Relaxed structures: KTa0.5Sb0.5O3/Sr0.5Pb0.5TiO3 on KTa0.5Sb0.5O3(001)

Each layer is strained to the substrate's lattice, and an alloy is one ordered cell. In a superlattice, the layers' middles were held while the interfaces relaxed.

A superlattice of the two layers (K11O72Pb6Sb5Sr7Ta6Ti13), relaxed in r2SCAN:
120
Lattice="5.625 0 0 0 5.625 0 -0.0008 0 47.0611" pbc="T T T"
Ta 5.569 0 0.048
Ti 2.696 2.812 0.076
O 0.017 0.001 2.01
K 2.805 -0.001 1.987
O 2.808 2.812 1.99
K 5.598 2.812 1.979
Sb 0 0 3.991
O 1.405 1.407 3.979
O 4.219 1.405 3.972
Ta 2.809 2.812 3.967
O 1.405 4.218 3.979
O 4.219 4.22 3.972
K 2.813 0 5.962
O 5.624 0 5.965
O 2.814 2.813 5.967
K 5.623 2.813 5.961
Ta 0 0 7.944
O 1.406 1.406 7.944
O 4.219 1.406 7.945
Sb 2.812 2.812 7.944
O 1.405 4.219 7.944
O 4.219 4.219 7.945
O 0 0 9.93
K 2.812 0 9.93
K 0 2.813 9.931
O 2.812 2.812 9.931
Sb 0 0 11.917
O 1.406 1.407 11.917
O 4.218 1.407 11.916
Ta 2.812 2.812 11.917
O 1.406 4.218 11.917
O 4.218 4.218 11.916
O -0.001 0 13.903
K 2.812 0 13.903
K -0.001 2.812 13.902
O 2.812 2.813 13.902
O 1.403 1.404 15.882
O 4.221 1.404 15.886
Sb 2.811 2.811 15.886
O 1.403 4.219 15.883
O 4.221 4.219 15.888
Ta 0 5.624 15.879
O 0.008 0 17.878
K 2.811 0.001 17.856
O 2.804 2.808 17.861
K 5.624 2.812 17.871
O 1.426 1.381 19.894
O 4.199 1.382 19.869
Ta 2.814 2.815 19.87
O 1.428 4.238 19.886
O 4.2 4.235 19.862
Sb -0.001 5.623 19.852
O 2.835 2.798 21.799
O 5.591 5.602 21.806
Sr 2.822 0.036 21.945
K 5.622 2.841 21.908
Ti 0.006 0.155 23.784
O 1.438 1.322 23.752
O 4.201 1.318 23.813
Ti 2.798 2.93 23.821
O 1.458 4.201 23.779
O 4.178 4.191 23.854
Sr 2.799 0.105 25.727
O 2.747 2.74 25.729
Pb 5.603 3.067 25.69
O 0.078 5.531 25.722
O 4.19 1.325 27.625
O 4.201 4.173 27.577
Ti 5.615 0.161 27.669
Ti 2.817 2.92 27.669
O 1.434 4.181 27.731
O 1.417 1.333 27.752
Sr 2.82 0.061 29.614
O 2.933 2.806 29.611
Pb 0.015 2.97 29.604
O 5.494 5.528 29.605
O 1.421 1.391 31.439
O 1.421 4.235 31.445
Ti -0.001 0 31.545
Ti 2.812 2.812 31.545
O 4.202 1.39 31.644
O 4.202 4.234 31.65
O 0.146 0.004 33.484
Sr 2.801 0.001 33.484
O 2.676 2.808 33.484
Pb 5.594 2.813 33.484
O 4.202 1.39 35.324
O 4.202 4.234 35.318
Ti -0.001 0 35.424
Ti 2.812 2.812 35.424
O 1.421 1.391 35.529
O 1.421 4.235 35.523
Pb 0.029 2.812 37.363
O 2.947 2.817 37.363
Sr 2.823 5.624 37.363
O 5.477 5.621 37.363
O 1.477 1.389 39.221
O 1.476 4.235 39.225
Ti 5.517 0 39.302
Ti 2.687 2.813 39.296
O 4.253 1.383 39.375
O 4.251 4.244 39.38
O 0.117 0.003 41.242
Sr 2.713 0.001 41.237
O 2.878 2.809 41.241
Pb 5.357 2.814 41.241
Ti 5.537 0.001 43.147
O 1.488 1.377 43.208
O 4.269 1.382 43.154
Ti 2.637 2.813 43.207
O 1.488 4.248 43.205
O 4.269 4.244 43.15
O 2.937 2.815 45.118
Pb 5.378 2.812 45.102
O 0.032 5.624 45.123
Sr 2.737 5.624 45.118
O 1.46 1.398 47.022
O 4.247 1.402 47.023
O 1.46 4.228 47.023
O 4.247 4.224 47.024
